Relaxed structures: P4/nmm BaHI(001) on I4/mmm Ba2HfS4(001)

1 cell of BaHI(001) on 1 of Ba2HfS4(001), with [010] along [010]; the film is strained by +4.4% and +4.4% in the plane and −3.8% along its normal. The learned potential PET-MAD placed the film on the substrate, for up to three pairs of terminations. DFT then relaxed up to 6 Å on each side of the interface, with the rest of the substrate held and the rest of the film rigid, and the same atoms of each slab alone.

The interface (12 Ba, 6 H, 3 Hf, 6 I and 12 S atoms), relaxed in r2SCAN+rVV10:
39
Lattice="4.9221 0 0 0 4.9221 0 0 0 57.6" pbc="T T F"
S 4.919 4.919 7.181
Ba 2.464 2.459 7.6
S 0.004 2.459 9.741
Hf 0.001 4.92 9.7
S 2.462 4.919 9.74
Ba 2.461 2.461 11.975
S 0 0 12.293
S 2.461 2.461 15.049
Ba 0 0 15.367
S 2.461 0 17.605
S 0 2.461 17.605
Hf 2.461 2.461 17.605
Ba 0 0 19.843
S 2.461 2.461 20.162
S 0 0 22.918
Ba 2.461 2.461 23.236
S 2.461 0.001 25.45
S 0 2.461 25.45
Hf 0 0 25.52
Ba 2.461 2.463 27.564
S 0.001 4.918 28.062
I 2.464 2.44 30.888
Ba 0.003 4.901 31.886
H 0.003 2.439 33.194
H 2.464 4.901 33.194
Ba 2.464 2.44 34.49
I 0.003 4.901 35.697
I 2.462 2.44 38.107
Ba 0.002 4.9 39.344
H 4.921 2.439 40.604
H 2.465 4.9 40.605
Ba 2.464 2.439 41.864
I 0.003 4.901 43.102
I 2.462 2.44 45.512
Ba 4.914 4.902 46.731
H 4.913 2.438 47.97
H 2.455 4.899 47.97
Ba 2.456 2.442 49.189
I 4.917 4.903 50.519

The strained slab of P4/nmm BaHI(001) alone (6 Ba, 6 H and 6 I atoms), relaxed in r2SCAN+rVV10:
18
Lattice="4.9221 0 0 0 4.9221 0 0 0 33.6" pbc="T T F"
I 2.464 2.437 6.886
Ba 0.005 4.9 8.19
H 0.005 2.438 9.415
H 2.466 4.899 9.415
Ba 2.467 2.439 10.641
I 0.007 4.899 11.884
I 2.467 2.439 14.295
Ba 0.007 4.899 15.532
H 0.003 2.437 16.792
H 2.469 4.899 16.793
Ba 2.468 2.438 18.052
I 0.007 4.899 19.29
I 2.467 2.439 21.7
Ba 4.918 4.9 22.918
H 4.918 2.437 24.157
H 2.459 4.897 24.158
Ba 2.461 2.44 25.376
I 4.921 4.901 26.707
